Relaxed point defects in Sn2GeSi (I-42d)

Each is one defect in a periodic cell, named by the atoms that it adds and removes. Nearby atoms may have rearranged, and its site needn't be the most stable one. Unless it was free, the lattice is the bulk crystal's, which may come from another functional.

V in place of one Sn atom (Ge12Si12Sn23V, atomic moments summing to 1.1 μB), loosely relaxed in r2SCAN:
48
Lattice="3.0347 -9.1042 -6.0695 3.0347 9.1042 -6.0695 9.1042 -3.0347 6.0695" pbc="T T T"
Ge 6.066 -3.034 -9.103
Sn 4.565 -4.607 -7.57
Sn 7.6 -1.458 -7.618
Sn 4.578 1.506 -7.622
Ge 9.109 -3.03 -6.086
Si 6.064 -0.001 -6.093
Ge 3.048 3.044 -6.087
Ge 3.12 -9.026 -5.968
Si 6.004 -6.152 -5.968
V 4.569 -7.576 -4.558
Sn 7.548 -4.557 -4.567
Sn 13.626 -4.538 -4.58
Sn 4.59 -1.517 -4.562
Sn 10.66 -1.515 -4.56
Sn 7.544 1.519 -4.569
Sn 4.592 4.572 -4.568
Si 6 -9.027 -3.133
Ge 3.109 -6.123 -3.144
Ge 9.106 -6.066 -3.042
Si 6.077 -3.03 -3.05
Si 12.146 -3.034 -3.042
Ge 3.048 0.005 -3.04
Ge 9.106 0.007 -3.044
Si 6.06 3.047 -3.038
Sn 4.529 -4.516 -1.561
Sn 10.639 -10.592 -1.499
Sn 7.561 -7.634 -1.546
Sn 10.625 -4.513 -1.527
Sn 1.503 -1.522 -1.511
Sn 7.588 -1.548 -1.524
Sn 4.54 1.567 -1.505
Sn 10.63 1.563 -1.531
Sn 7.596 4.52 -1.53
Si 9.099 -9.093 -0.009
Ge 6.056 -6.052 -0.022
Ge 12.139 -6.072 -0.006
Si 3.039 -3.017 -0.022
Si 9.111 -3.03 -0.008
Ge 6.074 0.008 -0.005
Si 9.109 3.03 -0.014
Sn 10.589 -7.592 1.522
Sn 7.613 -4.545 1.504
Sn 4.496 -1.491 1.511
Sn 10.598 -1.518 1.513
Sn 7.631 1.52 1.52
Si 9.109 -6.048 3.029
Ge 6.074 -3.013 3.026
Si 9.115 0 3.031

Mn in place of one Sn atom (Ge12MnSi12Sn23, charge +3, atomic moments summing to 2.6 μB), relaxed in r2SCAN:
48
Lattice="3.0347 -9.1042 -6.0695 3.0347 9.1042 -6.0695 9.1042 -3.0347 6.0695" pbc="T T T"
Ge 6.069 -3.039 -9.063
Sn 4.54 -4.616 -7.583
Sn 7.584 -1.455 -7.613
Sn 4.58 1.493 -7.637
Ge 9.088 -3.049 -6.055
Si 6.055 0.001 -6.062
Si 12.117 0 -6.077
Ge 3.053 3.054 -6.06
Ge 3.127 -9.02 -5.986
Si 5.985 -6.158 -5.988
Sn 7.522 -4.583 -4.565
Sn 13.656 -4.522 -4.572
Sn 4.584 -1.533 -4.577
Sn 10.649 -1.523 -4.567
Sn 7.535 1.526 -4.572
Sn 4.594 4.577 -4.565
Mn 4.586 -7.583 -4.514
Si 6.025 -9.067 -3.111
Ge 3.089 -6.104 -3.121
Ge 9.089 -6.083 -3.024
Si 6.062 -3.045 -3.034
Si 12.134 -3.038 -3.015
Ge 3.042 -0.014 -3.037
Ge 9.088 0.011 -3.016
Si 6.047 3.04 -3.004
Sn 10.647 -10.577 -1.49
Sn 7.547 -7.64 -1.53
Sn 4.542 -4.535 -1.54
Sn 10.616 -4.527 -1.538
Sn 7.588 -1.564 -1.54
Sn 1.522 -1.528 -1.495
Sn 4.525 1.538 -1.513
Sn 10.634 1.562 -1.546
Sn 7.593 4.524 -1.544
Ge 6.062 -6.057 -0.001
Ge 12.13 -6.081 0.006
Si 3.042 -3.032 -0.018
Si 9.106 -3.035 0.007
Ge 6.08 0.009 0.003
Si 9.117 3.049 0.009
Sn 10.571 -7.6 1.508
Sn 7.614 -4.551 1.51
Sn 4.509 -1.509 1.492
Sn 10.609 -1.524 1.493
Sn 7.636 1.526 1.502
Si 9.109 -0.005 3.025
Si 9.116 -6.043 3.053
Ge 6.079 -3.007 3.051

Mn in place of one Sn atom (Ge12MnSi12Sn23, charge +1, atomic moments summing to 2.6 μB), relaxed in r2SCAN:
48
Lattice="3.0347 -9.1042 -6.0695 3.0347 9.1042 -6.0695 9.1042 -3.0347 6.0695" pbc="T T T"
Ge 6.068 -3.041 -9.096
Sn 4.546 -4.61 -7.555
Sn 7.588 -1.472 -7.597
Sn 4.568 1.484 -7.621
Ge 9.09 -3.047 -6.079
Si 6.062 -0.001 -6.091
Si 12.119 -0.01 -6.079
Ge 3.057 3.043 -6.082
Ge 9.094 3.032 -6.07
Ge 3.104 -9.033 -5.987
Si 5.99 -6.139 -5.992
Sn 4.588 -1.517 -4.555
Mn 4.58 -7.586 -4.542
Sn 7.534 -4.576 -4.532
Sn 13.644 -4.545 -4.549
Sn 10.645 -1.521 -4.548
Sn 7.532 1.513 -4.549
Sn 4.589 4.564 -4.546
Si 6.006 -9.062 -3.116
Ge 3.094 -6.121 -3.122
Si 12.137 -3.039 -3.054
Ge 9.098 -6.072 -3.022
Si 6.067 -3.033 -3.042
Ge 3.046 0.005 -3.036
Ge 9.097 0.002 -3.044
Si 6.051 3.037 -3.029
Sn 10.647 -10.574 -1.506
Sn 7.556 -7.642 -1.541
Sn 4.552 -4.531 -1.545
Sn 10.624 -4.512 -1.515
Sn 7.586 -1.551 -1.515
Sn 1.522 -1.523 -1.506
Sn 4.527 1.556 -1.481
Sn 10.632 1.552 -1.521
Sn 7.584 4.512 -1.516
Ge 12.137 -6.065 -0.006
Si 3.029 -3.039 -0.02
Si 9.109 -3.028 -0.003
Ge 6.084 0.014 -0.005
Si 9.118 3.037 -0.019
Sn 10.586 -7.597 1.496
Sn 7.62 -4.548 1.503
Sn 4.506 -1.5 1.482
Sn 10.602 -1.515 1.518
Sn 7.628 1.538 1.529
Si 9.112 -6.058 3.049
Ge 6.066 -3.018 3.047
Si 9.11 0.008 3.026

Mn in place of one Sn atom (Ge12MnSi12Sn23, charge -1, atomic moments summing to 3.7 μB), loosely relaxed in r2SCAN:
48
Lattice="3.0347 -9.1042 -6.0695 3.0347 9.1042 -6.0695 9.1042 -3.0347 6.0695" pbc="T T T"
Ge 6.058 -3.009 -9.117
Sn 4.592 -4.612 -7.582
Sn 7.597 -1.462 -7.594
Sn 4.563 1.484 -7.59
Ge 3.046 -3.057 -6.084
Ge 9.101 -3.03 -6.069
Si 6.061 -0.01 -6.067
Ge 3.036 3.039 -6.072
Ge 3.129 -8.987 -5.966
Si 5.989 -6.156 -6.007
Mn 4.617 -7.58 -4.564
Sn 7.523 -4.581 -4.595
Sn 13.643 -4.52 -4.599
Sn 7.547 1.52 -4.554
Sn 4.582 4.574 -4.553
Sn 4.58 -1.531 -4.544
Sn 10.664 -1.52 -4.546
Si 5.959 -8.98 -3.066
Ge 3.149 -6.198 -3.076
Ge 9.087 -6.065 -3.046
Si 6.073 -3.056 -3.046
Si 12.149 -3.047 -3.04
Ge 3.035 -0.003 -3.028
Ge 9.099 -0.004 -3.04
Si 6.065 3.046 -3.05
Sn 10.64 -10.616 -1.501
Sn 7.579 -7.637 -1.521
Sn 4.535 -4.535 -1.534
Sn 10.621 -4.53 -1.521
Sn 7.573 -1.564 -1.517
Sn 1.472 -1.52 -1.498
Sn 4.531 1.589 -1.513
Sn 10.617 1.555 -1.519
Sn 7.581 4.524 -1.521
Si 9.116 -9.113 -0.009
Ge 6.075 -6.064 -0.007
Si 3.019 -3.017 -0.024
Si 9.109 -3.039 -0.006
Ge 6.056 0.011 -0.016
Si 9.103 3.039 -0.006
Sn 10.639 -7.642 1.527
Sn 7.615 -4.552 1.514
Sn 4.452 -1.455 1.512
Sn 10.585 -1.519 1.527
Sn 7.616 1.517 1.52
Si 9.124 -6.084 3.033
Ge 6.051 -3.004 3.023
Si 9.101 0 3.039

Mn in place of one Sn atom (Ge12MnSi12Sn23, charge -3, atomic moments summing to 3.9 μB), relaxed in r2SCAN:
48
Lattice="3.0347 -9.1042 -6.0695 3.0347 9.1042 -6.0695 9.1042 -3.0347 6.0695" pbc="T T T"
Ge 6.056 -2.989 -9.113
Sn 4.596 -4.591 -7.576
Sn 7.634 -1.446 -7.601
Sn 4.584 1.525 -7.602
Ge 3.029 -3.06 -6.06
Ge 9.098 -3.028 -6.06
Si 6.063 -0.008 -6.098
Ge 3.032 3.025 -6.065
Ge 3.14 -8.991 -5.984
Si 6.007 -6.128 -6.029
Mn 4.641 -7.571 -4.552
Sn 7.532 -4.573 -4.582
Sn 13.655 -4.509 -4.608
Sn 7.547 1.523 -4.569
Sn 4.592 -1.517 -4.549
Sn 10.68 -1.515 -4.536
Sn 4.582 4.582 -4.54
Si 6 -9.042 -3.121
Ge 3.117 -6.16 -3.139
Si 6.072 3.037 -3.061
Ge 9.087 -6.066 -3.023
Si 6.069 -3.054 -3.034
Si 12.169 -3.04 -3.04
Ge 3.036 -0.008 -3.009
Ge 9.103 0.003 -3.04
Sn 10.632 -10.632 -1.491
Sn 7.567 -7.696 -1.543
Sn 4.48 -4.537 -1.547
Sn 10.642 -4.512 -1.517
Sn 7.576 -1.554 -1.51
Sn 1.447 -1.542 -1.491
Sn 4.538 1.607 -1.505
Sn 10.627 1.568 -1.499
Sn 7.583 4.522 -1.511
Ge 6.058 -6.083 -0.058
Si 9.116 -9.11 -0.005
Si 3.018 -3.021 -0.017
Si 9.11 -3.034 0
Ge 6.043 0.001 0.001
Si 9.097 3.036 0.002
Sn 7.596 -4.573 1.498
Sn 4.468 -1.512 1.544
Sn 10.581 -1.513 1.549
Sn 7.617 1.519 1.527
Sn 10.59 -7.633 1.566
Si 9.093 -6.078 3.013
Ge 6.062 -3.032 3.015
Si 9.095 0.008 3.058

Mn in place of one Sn atom (Ge12MnSi12Sn23, charge -2, atomic moments summing to 4.3 μB), loosely relaxed in r2SCAN:
48
Lattice="3.0347 -9.1042 -6.0695 3.0347 9.1042 -6.0695 9.1042 -3.0347 6.0695" pbc="T T T"
Ge 6.055 -3.008 -9.109
Sn 4.587 -4.6 -7.567
Sn 7.625 -1.462 -7.609
Sn 4.579 1.522 -7.615
Ge 9.097 -3.04 -6.063
Si 6.068 -0.002 -6.094
Ge 3.036 3.029 -6.072
Ge 3.147 -8.99 -5.966
Si 5.983 -6.152 -6.01
Sn 7.518 -4.585 -4.587
Sn 13.647 -4.514 -4.599
Sn 4.585 -1.517 -4.555
Sn 10.669 -1.52 -4.553
Sn 7.551 1.522 -4.569
Sn 4.58 4.576 -4.552
Mn 4.636 -7.582 -4.544
Si 5.997 -9.031 -3.112
Ge 3.13 -6.162 -3.146
Si 6.067 3.036 -3.052
Ge 9.081 -6.072 -3.036
Si 6.063 -3.055 -3.044
Si 12.155 -3.037 -3.036
Ge 3.036 -0.004 -3.022
Ge 9.101 -0.002 -3.043
Sn 10.647 -10.624 -1.479
Sn 7.567 -7.676 -1.535
Sn 4.492 -4.536 -1.547
Sn 10.623 -4.522 -1.521
Sn 7.569 -1.557 -1.518
Sn 1.467 -1.525 -1.484
Sn 4.528 1.596 -1.5
Sn 10.618 1.557 -1.515
Sn 7.586 4.517 -1.519
Si 9.124 -9.097 -0.002
Ge 6.067 -6.065 -0.043
Ge 12.132 -6.086 0.001
Si 3.035 -3.014 -0.015
Si 9.104 -3.033 -0.005
Ge 6.046 0.001 -0.007
Si 9.101 3.034 0.003
Sn 7.608 -4.56 1.51
Sn 10.58 -1.515 1.537
Sn 7.612 1.512 1.524
Sn 10.605 -7.615 1.567
Sn 4.483 -1.496 1.551
Si 9.106 -6.065 3.025
Ge 6.073 -3.021 3.027
Si 9.096 0.004 3.053

Mn in place of one Sn atom (Ge12MnSi12Sn23, atomic moments summing to 3.1 μB), relaxed in r2SCAN:
48
Lattice="3.0347 -9.1042 -6.0695 3.0347 9.1042 -6.0695 9.1042 -3.0347 6.0695" pbc="T T T"
Ge 6.071 -3.002 -9.112
Si 8.996 0.071 -9.112
Ge 6.151 2.922 -9.121
Sn 4.561 -4.593 -7.616
Sn 7.599 -1.49 -7.564
Sn 4.549 1.483 -7.573
Si 5.943 -6.171 -6.087
Si 6.064 -0.012 -6.071
Si 12.133 -0.016 -6.059
Ge 3.038 3.046 -6.058
Ge 3.161 -8.97 -6.041
Ge 9.075 -3.071 -6.038
Sn 7.481 -4.632 -4.564
Sn 13.692 -4.479 -4.58
Sn 4.578 -1.542 -4.566
Sn 7.546 1.51 -4.551
Mn 4.619 -7.566 -4.533
Sn 10.651 -1.536 -4.532
Sn 4.587 4.576 -4.542
Ge 3.052 0.002 -3.057
Ge 9.079 -6.09 -3.042
Si 6.052 -3.063 -3.05
Si 12.151 -3.047 -3.039
Ge 9.1 -0.004 -3.032
Si 6.082 3.052 -3.049
Sn 10.639 -10.566 -1.513
Sn 7.567 -7.648 -1.515
Sn 4.538 -4.538 -1.519
Sn 10.612 -4.532 -1.527
Sn 7.565 -1.563 -1.52
Sn 1.53 -1.524 -1.519
Sn 4.537 1.585 -1.531
Sn 10.635 1.559 -1.516
Sn 7.584 4.53 -1.505
Ge 6.076 -6.071 0.006
Ge 12.132 -6.096 -0.023
Si 3.032 -3.018 -0.005
Si 9.101 -3.038 -0.012
Ge 6.058 0.024 -0.022
Si 9.139 3.068 -0.013
Sn 10.632 -7.643 1.531
Sn 7.616 -4.547 1.52
Sn 4.472 -1.452 1.518
Sn 10.579 -1.52 1.517
Sn 7.628 1.545 1.498
Si 9.132 -6.072 3.038
Ge 6.055 -3.001 3.042
Si 9.094 0.016 3.007
